Relaxed point defects in Al2Ge3Mg3P8 (P-4)

Each is one defect in a periodic cell, named by the atoms that it adds and removes. Nearby atoms may have rearranged, and its site needn't be the most stable one. Unless it was free, the lattice is the bulk crystal's, which may come from another functional.

One P vacancy (Al8Ge12Mg12P31, charge +3), relaxed in r2SCAN:
63
Lattice="-11.3453 0 0 0 -11.3453 0 -5.6726 -5.6726 10.7579" pbc="T T T"
Al -11.338 -11.346 0.003
Al -5.666 -11.339 0.025
Al -2.822 -2.837 0.042
P -7.09 -7.078 1.19
P -9.785 -9.983 1.289
P -4.115 -9.998 1.271
P -1.495 -6.981 1.301
P -9.828 -4.332 1.251
P -4.153 -4.305 1.343
P -7.201 -1.352 1.288
P -1.49 -1.354 1.31
Ge -8.158 -5.456 2.302
Mg -11.57 -8.759 2.466
Mg -5.603 -8.534 2.645
Ge -2.849 -11.371 2.668
Ge -8.498 -11.349 2.668
Ge -2.851 -5.685 2.689
Mg -11.278 -2.787 2.676
Mg -5.712 -2.83 2.687
P -9.906 -12.577 4.045
P -4.247 -12.641 4.026
P -7.05 -10.094 3.968
P -4.234 -6.959 4.03
P -12.701 -4.433 4.005
P -12.84 -10.096 4.082
P -7.2 -4.474 4.072
Mg -14.15 -14.154 5.363
Mg -8.582 -14.169 5.379
Ge -5.673 -11.378 5.38
Ge -11.356 -11.341 5.386
Mg -2.913 -8.541 5.394
Ge -5.636 -5.698 5.373
Mg -8.316 -8.682 5.491
Ge -11.731 -5.428 5.773
P -12.608 -12.768 6.737
P -6.974 -12.804 6.7
P -4.444 -9.924 6.739
P -10.106 -9.841 6.681
P -6.972 -7.05 6.732
P -4.392 -4.227 6.678
P -12.676 -7.177 6.778
P -10.097 -4.233 6.798
Ge -5.672 -14.179 8.048
Mg -8.504 -11.313 8.04
Ge -11.361 -14.127 8.148
Mg -14.177 -11.326 8.078
Ge -5.715 -8.516 8.08
Mg -14.246 -5.634 8.137
Ge -11.305 -8.494 8.156
Mg -8.512 -5.664 8.173
P -15.661 -12.863 9.417
P -9.939 -12.844 9.449
P -12.689 -15.503 9.473
P -6.987 -15.482 9.465
P -12.674 -9.832 9.466
P -7.046 -9.824 9.472
P -15.696 -7.2 9.454
P -9.98 -7.184 9.517
Al -14.201 -14.18 10.696
Al -5.669 -11.369 10.685
Al -11.249 -11.308 10.71
Al -14.16 -8.477 10.712
Al -8.473 -14.172 10.752

One P vacancy (Al8Ge12Mg12P31, charge -3), relaxed in r2SCAN:
63
Lattice="-11.3453 0 0 0 -11.3453 0 -5.6726 -5.6726 10.7579" pbc="T T T"
Al -5.742 -11.342 0.04
Al -5.641 -5.626 0.012
Al -8.502 -2.792 0.004
Al -11.247 -11.263 0.25
Al -8.695 -8.463 0.302
P -4.16 -9.99 1.289
P -1.459 -7.084 1.299
P -7.132 -6.951 1.287
P -9.819 -4.312 1.286
P -4.148 -4.299 1.321
P -1.55 -1.393 1.273
P -7.303 -1.262 1.314
Mg -10.915 -8.848 2.172
Ge -8.892 -11.102 2.434
Ge -2.807 -11.356 2.648
Mg -5.735 -8.553 2.703
Ge -8.487 -5.672 2.674
Ge -2.809 -5.713 2.654
Mg -11.342 -2.824 2.689
Mg -5.729 -2.742 2.657
P -12.615 -10.039 3.852
P -9.918 -7.066 3.888
P -4.197 -12.612 4.036
P -7.133 -10.185 3.983
P -4.237 -6.966 4.025
P -12.765 -4.437 4.023
P -9.911 -12.654 4.071
P -7.119 -4.364 4.06
Ge -11.345 -11.39 5.345
Mg -8.45 -8.558 5.295
Mg -14.076 -8.538 5.275
Ge -11.298 -5.741 5.322
Ge -5.643 -11.285 5.374
Ge -5.666 -5.668 5.382
Mg -14.165 -2.861 5.375
Mg -8.542 -14.181 5.461
P -6.901 -12.778 6.734
P -10.068 -9.907 6.696
P -4.306 -9.856 6.716
P -12.631 -7.097 6.719
P -6.962 -7.104 6.72
P -4.387 -4.244 6.747
P -12.663 -12.763 6.751
P -10.132 -4.287 6.764
Ge -5.672 -14.173 8.118
Mg -8.5 -11.352 8.061
Mg -14.179 -11.312 8.121
Ge -11.341 -8.505 8.064
Ge -5.623 -8.47 8.085
Mg -8.503 -5.665 8.119
Ge -11.437 -14.194 8.156
Mg -14.177 -5.663 8.166
P -7.024 -9.816 9.439
P -7.013 -15.512 9.483
P -15.648 -12.828 9.458
P -10.004 -12.848 9.466
P -12.679 -9.803 9.477
P -10.024 -7.176 9.479
P -15.706 -7.135 9.538
P -12.825 -15.439 9.63
Al -8.503 -14.179 10.743
Al -5.675 -11.347 10.745
Al -8.527 -8.514 10.749

One P vacancy (Al8Ge12Mg12P31, charge +1), loosely relaxed in r2SCAN:
63
Lattice="-11.3453 0 0 0 -11.3453 0 -5.6726 -5.6726 10.7579" pbc="T T T"
Al -11.33 -11.341 0.006
Al -5.66 -11.349 0.01
Al -11.321 -5.663 0.002
Al -5.652 -5.674 0.01
Al -8.508 -2.904 0.048
Al -2.815 -2.844 0.02
P -7.143 -7.056 1.247
P -9.785 -9.981 1.287
P -4.117 -9.993 1.263
P -1.487 -7.002 1.325
P -4.148 -4.315 1.312
P -7.193 -1.357 1.285
P -1.488 -1.355 1.302
P -9.779 -4.454 1.372
Mg -11.319 -8.522 2.617
Mg -5.641 -8.526 2.622
Mg -11.267 -2.844 2.633
Ge -8.49 -11.349 2.671
Ge -2.819 -11.336 2.657
Ge -2.869 -5.696 2.688
Mg -5.718 -2.875 2.686
Ge -8.584 -6.003 2.801
P -9.895 -12.611 4.034
P -4.259 -12.594 4.008
P -12.76 -10.039 4.026
P -7.115 -10.041 4.004
P -4.254 -6.955 4.049
P -7.171 -4.508 3.999
P -12.759 -4.402 4.01
Mg -8.526 -8.273 5.107
Mg -8.5 -2.884 5.334
Mg -14.173 -14.113 5.378
Ge -11.309 -11.305 5.36
Ge -5.698 -11.329 5.374
Mg -2.889 -8.544 5.372
Ge -5.684 -5.649 5.38
Ge -11.658 -5.481 5.672
P -10.026 -9.746 6.583
P -6.965 -12.795 6.695
P -12.579 -12.734 6.722
P -4.421 -9.929 6.74
P -6.978 -7.084 6.694
P -4.379 -4.22 6.702
P -12.675 -7.161 6.779
P -10.08 -4.242 6.753
Mg -8.506 -11.269 7.994
Ge -5.658 -14.165 8.063
Ge -11.344 -14.13 8.123
Mg -14.178 -11.346 8.107
Ge -11.3 -8.512 8.121
Ge -5.714 -8.519 8.067
Mg -14.246 -5.65 8.145
Mg -8.494 -5.677 8.13
P -12.672 -15.513 9.445
P -9.941 -12.822 9.438
P -6.993 -15.489 9.453
P -15.66 -12.869 9.461
P -12.671 -9.841 9.466
P -7.032 -9.84 9.466
P -15.673 -7.239 9.487
P -9.975 -7.188 9.493
Al -14.14 -14.179 10.733
Al -8.466 -14.167 10.749

One P vacancy (Al8Ge12Mg12P31, charge -1), loosely relaxed in r2SCAN:
63
Lattice="-11.3453 0 0 0 -11.3453 0 -5.6726 -5.6726 10.7579" pbc="T T T"
Al -2.793 -8.477 0.002
Al -11.32 -5.663 0.019
Al -2.833 -2.828 0.019
Al -11.341 -11.326 0.052
Al -8.518 -2.908 0.062
P -7.066 -7.053 1.159
P -4.13 -9.99 1.267
P -9.815 -9.921 1.333
P -1.48 -7.001 1.346
P -4.14 -4.31 1.317
P -1.492 -1.364 1.333
P -7.203 -1.335 1.295
P -9.765 -4.466 1.387
Mg -5.661 -8.521 2.634
Ge -8.507 -11.319 2.687
Ge -2.82 -11.322 2.67
Ge -8.505 -6.082 2.734
Ge -2.821 -5.644 2.722
Mg -11.324 -2.938 2.704
Mg -5.714 -2.866 2.691
Mg -11.244 -8.359 2.769
P -9.907 -12.621 4.024
P -4.256 -12.581 4.038
P -12.756 -10.009 4.023
P -4.245 -6.957 4.036
P -7.165 -4.519 3.98
P -7.184 -9.975 4.056
P -12.749 -4.468 4.119
Mg -8.7 -8.089 5.071
Mg -8.532 -2.929 5.346
Mg -14.143 -14.164 5.379
Ge -11.319 -11.302 5.355
Ge -5.72 -11.301 5.371
Mg -14.204 -8.51 5.424
Ge -11.286 -5.962 5.363
Ge -5.676 -5.655 5.372
P -10.048 -9.727 6.574
P -6.982 -12.796 6.673
P -12.583 -12.726 6.732
P -7.002 -7.073 6.687
P -10.115 -4.306 6.682
P -4.394 -4.217 6.723
P -4.436 -9.914 6.754
P -12.743 -7.107 6.841
Mg -8.512 -11.247 7.958
Ge -11.296 -14.188 8.052
Ge -5.683 -14.165 8.069
Mg -14.175 -11.337 8.115
Ge -11.391 -8.492 8.077
Ge -5.732 -8.494 8.08
Mg -8.532 -5.635 8.105
Mg -14.244 -5.663 8.161
P -12.671 -15.503 9.434
P -9.902 -12.822 9.393
P -7.009 -15.497 9.475
P -15.668 -12.868 9.461
P -12.667 -9.843 9.486
P -7.042 -9.839 9.471
P -15.697 -7.221 9.531
P -9.994 -7.199 9.467
Al -14.125 -14.182 10.726
Al -11.258 -11.349 10.713
Al -11.337 -5.676 10.741

One P vacancy (Al8Ge12Mg12P31, charge +2, atomic moments summing to 0.4 μB), relaxed in r2SCAN:
63
Lattice="-11.3453 0 0 0 -11.3453 0 -5.6726 -5.6726 10.7579" pbc="T T T"
Al -11.335 -11.342 0.005
Al -5.664 -11.34 0.013
Al -2.816 -2.837 0.027
P -7.102 -7.07 1.202
P -9.782 -9.984 1.289
P -4.114 -9.996 1.263
P -1.496 -6.985 1.31
P -9.811 -4.376 1.294
P -4.148 -4.308 1.324
P -7.196 -1.354 1.281
P -1.492 -1.35 1.306
Mg -11.463 -8.655 2.532
Mg -5.62 -8.528 2.624
Ge -8.402 -5.747 2.57
Mg -11.274 -2.815 2.647
Ge -8.493 -11.355 2.67
Ge -2.838 -11.353 2.661
Ge -2.867 -5.691 2.69
Mg -5.707 -2.843 2.671
P -9.898 -12.599 4.04
P -4.252 -12.619 4.016
P -7.07 -10.077 3.978
P -4.248 -6.957 4.044
P -7.159 -4.463 4.035
P -12.734 -4.416 4.004
P -12.804 -10.074 4.056
Mg -8.399 -8.522 5.34
Mg -14.165 -14.135 5.372
Ge -5.679 -11.356 5.382
Ge -11.338 -11.334 5.37
Mg -2.903 -8.545 5.382
Ge -5.664 -5.667 5.378
Mg -8.529 -2.853 5.361
Ge -11.701 -5.442 5.727
P -10.076 -9.808 6.637
P -12.598 -12.755 6.732
P -6.964 -12.796 6.702
P -4.432 -9.926 6.745
P -6.969 -7.06 6.725
P -4.385 -4.222 6.694
P -12.675 -7.167 6.772
P -10.086 -4.234 6.774
Mg -8.505 -11.293 8.016
Ge -5.665 -14.171 8.06
Ge -11.35 -14.128 8.134
Mg -14.18 -11.338 8.099
Ge -11.306 -8.501 8.135
Ge -5.713 -8.518 8.08
Mg -14.246 -5.644 8.138
Mg -8.505 -5.667 8.156
P -15.662 -12.868 9.447
P -9.942 -12.829 9.444
P -12.68 -15.509 9.451
P -6.99 -15.484 9.462
P -12.673 -9.834 9.462
P -7.045 -9.832 9.464
P -15.683 -7.217 9.471
P -9.981 -7.186 9.503
Al -14.163 -14.182 10.717
Al -8.47 -14.167 10.75
Al -11.289 -11.32 10.738
Al -5.66 -11.342 10.723
Al -14.167 -8.527 10.756

One P vacancy (Al8Ge12Mg12P31, charge -2, atomic moments summing to 0.4 μB), loosely relaxed in r2SCAN:
63
Lattice="-11.3453 0 0 0 -11.3453 0 -5.6726 -5.6726 10.7579" pbc="T T T"
Al -5.736 -11.346 0.046
Al -5.671 -5.657 0.009
Al -8.518 -2.764 0.04
Al -11.354 -11.185 0.097
Al -8.688 -8.51 0.17
P -4.158 -9.988 1.284
P -1.456 -7.094 1.303
P -7.183 -7.012 1.28
P -9.825 -4.317 1.292
P -4.149 -4.323 1.308
P -1.529 -1.357 1.263
P -7.292 -1.246 1.355
Mg -10.938 -8.892 2.201
Mg -5.717 -2.767 2.65
Ge -2.806 -11.344 2.65
Ge -8.693 -11.061 2.654
Mg -5.699 -8.528 2.691
Ge -8.5 -5.69 2.671
Ge -2.804 -5.713 2.651
Mg -11.326 -2.802 2.679
P -12.629 -10.038 3.872
P -9.924 -7.076 3.898
P -4.192 -12.619 4.027
P -4.226 -6.96 4.027
P -12.758 -4.431 4.009
P -7.118 -4.385 4.04
P -9.888 -12.633 4.077
P -7.043 -10.1 4.093
Mg -14.095 -8.55 5.286
Ge -11.331 -5.759 5.315
Mg -8.527 -14.195 5.435
Ge -11.346 -11.379 5.355
Ge -5.599 -11.314 5.406
Mg -8.467 -8.523 5.357
Ge -5.666 -5.67 5.374
Mg -14.158 -2.862 5.368
P -12.661 -12.763 6.746
P -6.912 -12.768 6.717
P -10.079 -9.907 6.714
P -4.302 -9.875 6.746
P -12.641 -7.117 6.72
P -6.938 -7.096 6.738
P -10.125 -4.298 6.725
P -4.394 -4.236 6.729
Ge -11.423 -14.208 8.118
Ge -5.684 -14.168 8.085
Mg -8.506 -11.35 8.068
Ge -11.35 -8.51 8.081
Ge -5.624 -8.473 8.106
Mg -14.188 -5.673 8.126
Mg -8.535 -5.693 8.094
Mg -14.16 -11.321 8.152
P -7.085 -15.478 9.403
P -7.028 -9.817 9.445
P -10.022 -12.856 9.451
P -15.676 -12.836 9.454
P -12.696 -9.785 9.51
P -10.029 -7.183 9.49
P -15.705 -7.108 9.541
P -12.804 -15.477 9.573
Al -8.519 -14.163 10.741
Al -5.687 -11.343 10.756
Al -8.521 -8.511 10.756

One Mg vacancy (Al8Ge12Mg11P32, charge -2), loosely relaxed in r2SCAN:
63
Lattice="-11.3453 0 0 0 -11.3453 0 -5.6726 -5.6726 10.7579" pbc="T T T"
Al -11.343 -11.338 0.011
Al -8.509 -8.509 0.023
Al -2.835 -8.509 -0.001
Al -5.673 -5.686 0.013
Al -8.506 -2.839 0.007
P -9.824 -9.997 1.311
P -4.192 -9.962 1.32
P -7.197 -7.021 1.311
P -1.475 -7.049 1.313
P -9.83 -4.332 1.296
P -4.137 -4.331 1.288
P -7.185 -1.329 1.286
P -1.538 -1.341 1.287
Mg -5.659 -2.826 2.646
Ge -8.474 -11.315 2.731
Ge -2.844 -11.324 2.677
Ge -8.543 -5.704 2.737
Ge -2.827 -5.695 2.674
Mg -11.359 -2.839 2.655
Mg -11.236 -8.467 2.782
Mg -5.774 -8.546 2.782
P -9.926 -12.634 4.018
P -4.248 -12.602 4.033
P -12.77 -10.063 4.028
P -4.244 -6.952 4.034
P -12.772 -4.417 4.032
P -7.082 -4.385 4.01
P -7.29 -9.966 4.229
P -9.723 -7.056 4.245
Mg -14.18 -14.181 5.382
Ge -11.3 -11.307 5.4
Ge -5.72 -11.292 5.353
Mg -14.18 -8.512 5.393
Ge -11.303 -5.73 5.359
Ge -5.714 -5.71 5.405
Mg -8.506 -2.843 5.37
P -9.994 -9.729 6.523
P -7.036 -7.278 6.52
P -12.599 -12.774 6.729
P -6.961 -12.764 6.724
P -4.392 -9.928 6.742
P -12.636 -7.088 6.749
P -10.064 -4.254 6.726
P -4.412 -4.24 6.732
Mg -8.554 -11.233 7.977
Ge -11.327 -8.549 8.035
Ge -5.698 -8.464 8.026
Mg -8.465 -5.781 7.98
Ge -11.321 -14.179 8.083
Ge -5.697 -14.18 8.077
Mg -14.18 -11.362 8.105
Mg -14.187 -5.66 8.113
P -7.051 -15.538 9.437
P -9.965 -12.823 9.44
P -7.02 -9.818 9.441
P -9.997 -7.199 9.446
P -12.688 -15.482 9.471
P -15.677 -12.88 9.471
P -12.691 -9.84 9.474
P -15.678 -7.189 9.474
Al -5.678 -11.339 10.747
Al -8.508 -8.512 10.736
Al -11.331 -5.673 10.747

One Mg vacancy (Al8Ge12Mg11P32, charge -1, atomic moments summing to 0.5 μB), relaxed in r2SCAN:
63
Lattice="-11.3453 0 0 0 -11.3453 0 -5.6726 -5.6726 10.7579" pbc="T T T"
Al -0.003 -11.337 0.007
Al -8.506 -8.51 0.021
Al -2.837 -8.516 0.002
Al -5.673 -5.674 0.002
Al -8.513 -2.823 0.005
P -9.833 -9.985 1.319
P -4.193 -9.973 1.319
P -1.481 -7.05 1.311
P -7.208 -7.002 1.306
P -9.823 -4.335 1.286
P -4.142 -4.33 1.286
P -7.197 -1.316 1.314
P -1.538 -1.333 1.289
Mg -11.35 -2.835 2.64
Ge -8.516 -11.306 2.749
Ge -2.847 -11.326 2.685
Mg -5.736 -8.486 2.736
Ge -8.549 -5.698 2.739
Ge -2.821 -5.683 2.669
Mg -5.666 -2.835 2.653
Mg -11.256 -8.467 2.781
P -9.937 -12.628 4.037
P -4.251 -12.613 4.036
P -12.77 -10.071 4.036
P -4.231 -6.942 4.036
P -12.773 -4.397 4.019
P -7.088 -4.395 4.02
P -7.193 -9.979 4.19
P -9.743 -7.045 4.231
Ge -11.306 -5.706 5.335
Ge -11.328 -11.323 5.418
Ge -5.69 -11.331 5.396
Mg -14.174 -8.512 5.392
Ge -5.704 -5.711 5.397
Mg -8.506 -2.843 5.373
Mg -2.84 -2.847 5.386
P -9.975 -9.789 6.534
P -7.042 -7.28 6.519
P -12.626 -12.78 6.742
P -6.957 -12.778 6.74
P -4.383 -9.928 6.747
P -12.617 -7.084 6.724
P -4.414 -4.252 6.731
P -10.081 -4.241 6.716
Mg -8.546 -11.265 8.012
Ge -11.301 -8.526 8.008
Ge -5.7 -8.48 8.025
Mg -8.501 -5.771 7.971
Ge -11.331 -14.174 8.086
Ge -5.692 -14.199 8.088
Mg -14.172 -11.35 8.132
Mg -14.181 -5.671 8.104
P -7.064 -15.553 9.427
P -7.022 -9.819 9.439
P -9.993 -7.197 9.444
P -12.691 -15.489 9.468
P -15.679 -12.884 9.473
P -9.972 -12.836 9.452
P -12.665 -9.802 9.458
P -15.685 -7.186 9.463
Al -5.68 -11.343 10.748
Al -8.506 -8.51 10.741
Al -11.342 -5.673 10.752

One Al vacancy (Al7Ge12Mg12P32, charge -3), relaxed in r2SCAN:
63
Lattice="-11.3453 0 0 0 -11.3453 0 -5.6726 -5.6726 10.7579" pbc="T T T"
Al -11.344 -5.673 -0.001
Al -8.512 -8.518 0.068
Al -2.828 -2.823 0.071
P -9.818 -10.033 1.2
P -1.546 -1.289 1.209
P -4.163 -9.988 1.279
P -7.171 -6.992 1.297
P -1.536 -7.027 1.286
P -9.816 -4.309 1.285
P -4.177 -4.345 1.291
P -7.198 -1.354 1.27
Mg -11.384 -2.734 2.547
Ge -2.851 -11.431 2.62
Ge -8.511 -11.251 2.602
Mg -11.313 -8.6 2.555
Mg -5.665 -8.506 2.661
Ge -8.529 -5.676 2.676
Ge -2.822 -5.659 2.677
Mg -5.689 -2.835 2.651
P -9.892 -12.596 3.981
P -4.271 -12.635 4.041
P -12.802 -10.092 3.988
P -7.088 -10.067 4.031
P -9.944 -6.98 4.01
P -4.23 -6.939 4.044
P -12.746 -4.36 4.008
P -7.119 -4.399 4.041
Ge -11.345 -11.348 5.332
Mg -8.522 -14.156 5.38
Ge -5.678 -11.35 5.379
Mg -14.168 -8.526 5.381
Mg -8.49 -8.499 5.372
Ge -11.342 -5.671 5.373
Ge -5.676 -5.673 5.414
Mg -2.858 -2.854 5.377
P -12.612 -12.791 6.704
P -6.956 -12.757 6.726
P -10.082 -9.901 6.706
P -4.391 -9.933 6.711
P -12.652 -7.07 6.737
P -10.032 -4.268 6.74
P -6.926 -7.131 6.76
P -4.427 -4.219 6.763
Ge -11.33 -14.195 8.073
Ge -5.76 -14.179 8.147
Mg -14.18 -11.356 8.091
Mg -8.513 -11.334 8.1
Ge -11.356 -8.49 8.074
Ge -5.584 -8.514 8.138
Mg -14.272 -5.705 8.195
Mg -8.41 -5.643 8.198
P -12.703 -15.481 9.458
P -6.966 -15.499 9.549
P -15.656 -12.861 9.474
P -10.01 -12.852 9.462
P -12.676 -9.844 9.453
P -7.034 -9.826 9.473
P -15.716 -7.2 9.535
P -9.984 -7.208 9.463
Al -8.49 -14.202 10.69
Al -11.344 -11.347 10.748
Al -14.201 -8.497 10.677
Al -11.347 -5.675 10.746

One Al vacancy (Al7Ge12Mg12P32, charge -2, atomic moments summing to 0.5 μB), relaxed in r2SCAN:
63
Lattice="-11.3453 0 0 0 -11.3453 0 -5.6726 -5.6726 10.7579" pbc="T T T"
Al -8.51 -8.518 0.041
Al -11.343 -5.676 0.004
Al -8.482 -2.871 0.003
Al -2.859 -2.831 0.08
P -9.816 -10.069 1.173
P -1.541 -1.334 1.22
P -4.157 -9.98 1.272
P -7.189 -7.003 1.299
P -1.543 -7.02 1.279
P -4.193 -4.354 1.303
P -9.83 -4.319 1.311
P -7.173 -1.356 1.291
Mg -11.342 -8.612 2.527
Ge -2.833 -11.408 2.603
Ge -8.504 -11.276 2.613
Mg -11.388 -2.754 2.592
Mg -5.662 -8.504 2.652
Ge -8.527 -5.684 2.689
Ge -2.832 -5.666 2.679
Mg -5.67 -2.832 2.684
P -9.893 -12.597 3.993
P -4.246 -12.596 4.039
P -12.799 -10.086 3.988
P -7.096 -10.05 4.025
P -9.952 -7.005 3.99
P -4.237 -6.945 4.045
P -12.76 -4.376 4.019
P -7.121 -4.4 4.047
Ge -11.344 -11.342 5.336
Mg -8.526 -14.163 5.385
Ge -5.689 -11.332 5.382
Mg -14.174 -8.524 5.377
Mg -8.499 -8.494 5.379
Ge -11.353 -5.687 5.369
Ge -5.676 -5.671 5.407
Mg -2.854 -2.837 5.365
P -12.614 -12.783 6.7
P -6.961 -12.751 6.72
P -10.085 -9.896 6.71
P -4.396 -9.913 6.73
P -12.658 -7.085 6.743
P -10.043 -4.279 6.732
P -4.441 -4.193 6.739
P -6.944 -7.107 6.765
Ge -11.327 -14.187 8.058
Ge -5.76 -14.168 8.143
Mg -14.182 -11.359 8.091
Mg -8.514 -11.326 8.093
Ge -11.356 -8.493 8.082
Ge -5.651 -8.513 8.135
Mg -14.232 -5.614 8.132
Mg -8.426 -5.628 8.21
P -10.008 -12.849 9.448
P -15.576 -7.249 9.448
P -12.684 -15.471 9.459
P -15.658 -12.857 9.472
P -12.68 -9.852 9.454
P -7.045 -9.822 9.496
P -9.99 -7.206 9.466
P -6.957 -15.493 9.556
Al -8.493 -14.193 10.684
Al -11.337 -5.673 10.75
Al -11.35 -11.363 10.753

One Ge vacancy (Al8Ge11Mg12P32, charge -4), relaxed in r2SCAN:
63
Lattice="-11.3453 0 0 0 -11.3453 0 -5.6726 -5.6726 10.7579" pbc="T T T"
Al -11.346 -11.347 0.031
Al -5.666 -11.344 0.004
Al -8.527 -8.539 0.009
Al -2.803 -2.811 0.006
P -7.155 -1.371 1.243
P -9.808 -10.024 1.318
P -4.191 -9.976 1.265
P -1.491 -7.052 1.3
P -7.204 -7.009 1.285
P -9.864 -4.304 1.299
P -4.136 -4.327 1.286
P -1.53 -1.322 1.321
Ge -8.513 -11.474 2.716
Ge -2.815 -11.213 2.726
Mg -5.67 -8.502 2.67
Ge -8.538 -5.665 2.679
Ge -2.806 -5.68 2.678
Mg -5.679 -2.84 2.661
Mg -11.424 -8.658 2.771
Mg -11.263 -2.698 2.772
P -4.244 -12.621 4.008
P -7.099 -10.075 4.016
P -9.919 -6.986 4.023
P -12.773 -4.365 4.025
P -9.952 -12.448 4.112
P -12.717 -10.25 4.136
P -4.201 -6.97 4.052
P -7.136 -4.382 4.051
Mg -8.613 -14.098 5.301
Mg -14.066 -8.593 5.311
Ge -5.667 -11.351 5.37
Ge -11.341 -5.674 5.385
Ge -5.671 -5.68 5.361
Mg -14.128 -14.111 5.452
Mg -8.583 -8.603 5.452
P -12.47 -12.766 6.61
P -10.248 -9.922 6.637
P -6.992 -12.763 6.724
P -4.359 -9.919 6.724
P -12.618 -7.092 6.749
P -6.947 -7.133 6.697
P -10.071 -4.24 6.74
P -4.411 -4.227 6.713
Ge -11.483 -14.173 8.027
Mg -14.031 -11.435 7.972
Mg -8.665 -11.259 7.98
Ge -5.675 -14.143 8.074
Ge -11.216 -8.502 8.052
Ge -5.67 -8.537 8.074
Mg -14.188 -5.667 8.098
Mg -8.499 -5.68 8.082
P -10.024 -12.883 9.428
P -7.048 -9.863 9.446
P -12.673 -9.815 9.431
P -12.71 -15.536 9.503
P -7.022 -15.483 9.461
P -15.637 -12.837 9.452
P -15.671 -7.209 9.473
P -9.963 -7.143 9.512
Al -8.541 -14.162 10.749
Al -11.34 -11.345 10.718
Al -5.674 -11.354 10.751
Al -14.155 -8.54 10.75

One Ge vacancy (Al8Ge11Mg12P32, charge -3, atomic moments summing to 0.5 μB), loosely relaxed in r2SCAN:
63
Lattice="-11.3453 0 0 0 -11.3453 0 -5.6726 -5.6726 10.7579" pbc="T T T"
Al -11.345 -11.347 0.039
Al -2.842 -8.505 0.021
Al -5.671 -5.674 0.001
Al -8.508 -2.85 0.025
P -4.202 -10.001 1.237
P -7.137 -1.344 1.216
P -9.792 -10.016 1.305
P -7.205 -7.022 1.3
P -1.488 -7.035 1.317
P -9.87 -4.321 1.316
P -4.141 -4.316 1.3
P -1.546 -1.328 1.307
Ge -8.495 -11.466 2.691
Ge -2.826 -11.22 2.707
Mg -5.659 -8.513 2.665
Ge -8.539 -5.684 2.695
Ge -2.808 -5.659 2.692
Mg -5.685 -2.827 2.662
Mg -11.425 -8.659 2.757
Mg -11.262 -2.698 2.75
P -4.242 -12.612 4.011
P -7.098 -10.079 4.012
P -9.938 -6.994 4.047
P -4.206 -6.958 4.043
P -12.753 -4.354 4.046
P -7.131 -4.39 4.042
P -9.923 -12.459 4.079
P -12.739 -10.242 4.116
Mg -8.592 -14.101 5.28
Mg -14.09 -8.59 5.289
Mg -14.068 -14.034 5.425
Ge -5.668 -11.346 5.373
Mg -8.635 -8.673 5.423
Ge -11.342 -5.672 5.407
Ge -5.67 -5.679 5.356
P -6.979 -12.779 6.714
P -12.407 -12.59 6.665
P -10.304 -10.091 6.68
P -4.372 -9.903 6.721
P -12.624 -7.123 6.744
P -6.978 -7.144 6.685
P -10.07 -4.209 6.738
P -4.375 -4.21 6.694
Mg -14.096 -11.378 8.037
Mg -8.605 -11.32 8.037
Ge -5.672 -14.164 8.062
Ge -11.412 -14.112 8.057
Ge -11.293 -8.568 8.073
Ge -5.68 -8.524 8.068
Mg -14.193 -5.684 8.087
Mg -8.497 -5.662 8.07
P -12.712 -15.499 9.442
P -15.652 -12.853 9.446
P -7.043 -9.854 9.443
P -9.959 -7.191 9.442
P -7.014 -15.488 9.465
P -9.993 -12.874 9.487
P -12.705 -9.822 9.49
P -15.682 -7.204 9.475
Al -11.331 -5.676 10.685
Al -14.192 -14.203 10.756
Al -5.674 -11.355 10.751
Al -8.486 -8.495 10.756

One interstitial P atom (Al8Ge12Mg12P33, charge +1), relaxed in r2SCAN:
65
Lattice="-11.3453 0 0 0 -11.3453 0 -5.6726 -5.6726 10.7579" pbc="T T T"
Al -5.702 -5.695 0.022
Al -8.582 -2.823 0.005
P -10.249 -9.875 1.032
P -1.603 -6.989 1.237
P -7.043 -1.438 1.218
P -4.148 -10.012 1.3
P -7.244 -7.07 1.301
P -9.848 -4.344 1.277
P -4.183 -4.33 1.261
P -1.584 -1.382 1.263
Mg -5.63 -8.491 2.646
Ge -2.871 -5.65 2.642
Mg -11.387 -2.857 2.589
Ge -2.841 -11.374 2.683
Mg -11.496 -8.374 2.669
Ge -8.53 -5.678 2.669
Mg -5.611 -2.903 2.705
Ge -7.745 -11.5 2.933
P -9.728 -10.482 3.021
P -10.095 -12.432 3.945
P -12.801 -10.091 4.041
P -9.929 -6.938 4.028
P -4.243 -6.93 4.017
P -12.789 -4.399 3.985
P -7.136 -4.403 4.023
P -4.173 -12.678 4.062
P -6.719 -10.08 4.322
Mg -8.608 -8.685 5.247
Mg -8.475 -14.048 5.278
Ge -11.359 -5.643 5.345
Mg -14.177 -8.477 5.379
Ge -5.718 -5.717 5.368
Mg -14.184 -2.931 5.408
Ge -11.527 -11.376 5.547
Ge -5.359 -11.394 5.594
P -6.988 -7.226 6.623
P -10.109 -4.113 6.602
P -6.889 -12.75 6.72
P -12.609 -7.076 6.713
P -4.446 -4.299 6.724
P -12.767 -12.823 6.847
P -10.127 -9.97 6.766
P -4.202 -9.887 6.907
Mg -8.57 -5.689 7.855
Ge -11.39 -14.202 8.107
Ge -5.728 -14.242 8.062
Mg -8.511 -11.379 8.114
Ge -11.36 -8.5 8.08
Ge -5.68 -8.522 8.067
Mg -14.206 -5.7 8.098
Mg -14.16 -11.363 8.329
P -7.195 -15.529 9.315
P -7.028 -9.838 9.445
P -9.956 -7.175 9.371
P -12.713 -15.55 9.491
P -15.748 -12.928 9.472
P -10.046 -12.876 9.466
P -12.677 -9.767 9.546
P -15.73 -7.176 9.464
Al -5.907 -5.721 10.596
Al -14.236 -14.218 10.749
Al -8.552 -14.202 10.723
Al -5.711 -11.365 10.742
Al -8.547 -8.533 10.707
Al -11.252 -5.676 10.702
